Relaxed surfaces of InMg9 (P-6m2)

Miller indices refer to the conventional cell with roughly a = 3.2 Å, c = 26.2 Å. A slab's termination, or an adsorbate's site, needn't be the most stable one. Unless it was free, the lattice is the bulk crystal's, which may come from another functional.

A (0001) slab (InMg9), relaxed in RPBE with the first 5 atoms held:
10
Lattice="3.2627 0 0 -1.6313 2.8256 0 0 0 37.7858" pbc="T T F"
Mg 0 1.884 5.928
Mg 0 0 8.547
Mg 0 1.884 11.133
Mg 0 0 13.725
Mg 0 1.884 16.326
Mg 0 0 18.906
Mg 0 1.884 21.477
Mg 0 0 24.048
Mg 0 1.884 26.633
In 0 0 29.328

A (0001) slab with Cl added as an adsorbate (ClIn4Mg36), relaxed in RPBE with the first 20 atoms held:
41
Lattice="6.5254 0 0 -3.2627 5.6511 0 0 0 37.7858" pbc="T T F"
In 0 0 5.895
In 3.263 0 5.895
In -1.631 2.826 5.895
In 1.631 2.826 5.895
Mg 0 1.884 8.58
Mg 3.263 1.884 8.58
Mg -1.631 4.709 8.58
Mg 1.631 4.709 8.58
Mg 0 0 11.161
Mg 3.263 0 11.161
Mg -1.631 2.826 11.161
Mg 1.631 2.826 11.161
Mg 0 1.884 13.767
Mg 3.263 1.884 13.767
Mg -1.631 4.709 13.767
Mg 1.631 4.709 13.767
Mg 0 0 16.36
Mg 3.263 0 16.36
Mg -1.631 2.826 16.36
Mg 1.631 2.826 16.36
Mg 0 1.894 18.968
Mg 3.263 1.884 18.97
Mg -1.622 4.704 18.968
Mg 1.622 4.704 18.968
Mg 0 0 21.58
Mg 3.263 0.001 21.577
Mg 1.632 2.825 21.577
Mg 4.893 2.825 21.577
Mg 0 1.879 24.187
Mg 3.263 1.884 24.204
Mg -1.636 4.712 24.187
Mg 1.636 4.712 24.187
Mg 0 0 26.831
Mg -1.624 2.83 26.777
Mg 1.624 2.83 26.777
Mg 0 5.643 26.777
Mg 3.263 1.884 29.272
Mg 0 1.955 29.449
Mg -1.57 4.674 29.449
Mg 1.57 4.674 29.449
Cl 0 0 31.183

A (0001) slab with Cl added as an adsorbate (ClIn4Mg36), relaxed in RPBE with the first 20 atoms held:
41
Lattice="6.5254 0 0 -3.2627 5.6511 0 0 0 37.7858" pbc="T T F"
In 0 0 5.895
In 3.263 0 5.895
In -1.631 2.826 5.895
In 1.631 2.826 5.895
Mg 0 1.884 8.58
Mg 3.263 1.884 8.58
Mg -1.631 4.709 8.58
Mg 1.631 4.709 8.58
Mg 0 0 11.161
Mg 3.263 0 11.161
Mg -1.631 2.826 11.161
Mg 1.631 2.826 11.161
Mg 0 1.884 13.767
Mg 3.263 1.884 13.767
Mg -1.631 4.709 13.767
Mg 1.631 4.709 13.767
Mg 0 0 16.36
Mg 3.263 0 16.36
Mg -1.631 2.826 16.36
Mg 1.631 2.826 16.36
Mg -0.007 1.887 18.968
Mg 3.268 1.887 18.968
Mg -1.632 4.702 18.968
Mg 1.631 4.709 18.963
Mg 1.63 2.831 21.575
Mg 4.892 2.825 21.572
Mg 0.004 5.647 21.575
Mg 3.256 5.647 21.575
Mg -0.001 1.882 24.176
Mg 3.259 1.881 24.176
Mg -1.634 4.709 24.176
Mg 1.629 4.708 24.205
Mg 4.891 2.824 26.745
Mg 0.016 0.009 26.787
Mg 3.241 0.009 26.787
Mg 1.629 2.802 26.787
Mg 1.629 4.708 29.257
Mg -0.046 1.906 29.427
Mg 3.302 1.906 29.426
Mg -1.634 4.658 29.427
Cl 1.63 0.941 31.182

A (0001) slab with Cl added as an adsorbate (ClIn4Mg36), relaxed in RPBE with the first 20 atoms held:
41
Lattice="6.5254 0 0 -3.2627 5.6511 0 0 0 37.7858" pbc="T T F"
In 0 0 5.895
In 3.263 0 5.895
In -1.631 2.826 5.895
In 1.631 2.826 5.895
Mg 0 1.884 8.58
Mg 3.263 1.884 8.58
Mg -1.631 4.709 8.58
Mg 1.631 4.709 8.58
Mg 0 0 11.161
Mg 3.263 0 11.161
Mg -1.631 2.826 11.161
Mg 1.631 2.826 11.161
Mg 0 1.884 13.767
Mg 3.263 1.884 13.767
Mg -1.631 4.709 13.767
Mg 1.631 4.709 13.767
Mg 0 0 16.36
Mg 3.263 0 16.36
Mg -1.631 2.826 16.36
Mg 1.631 2.826 16.36
Mg 0 1.884 18.968
Mg 3.263 1.884 18.966
Mg -1.631 4.709 18.966
Mg 1.631 4.709 18.966
Mg 3.263 0 21.576
Mg 1.634 2.827 21.58
Mg 4.891 2.827 21.58
Mg 3.263 5.648 21.58
Mg 0 1.884 24.198
Mg 3.263 1.884 24.186
Mg -1.631 4.709 24.186
Mg 1.631 4.709 24.186
Mg 0 0.002 26.792
Mg 3.263 0 26.775
Mg -1.629 2.824 26.792
Mg 1.629 2.824 26.792
Mg 0 1.884 29.404
Mg 3.263 1.892 29.372
Mg -1.639 4.705 29.372
Mg 1.639 4.705 29.372
Cl 0 1.884 31.712
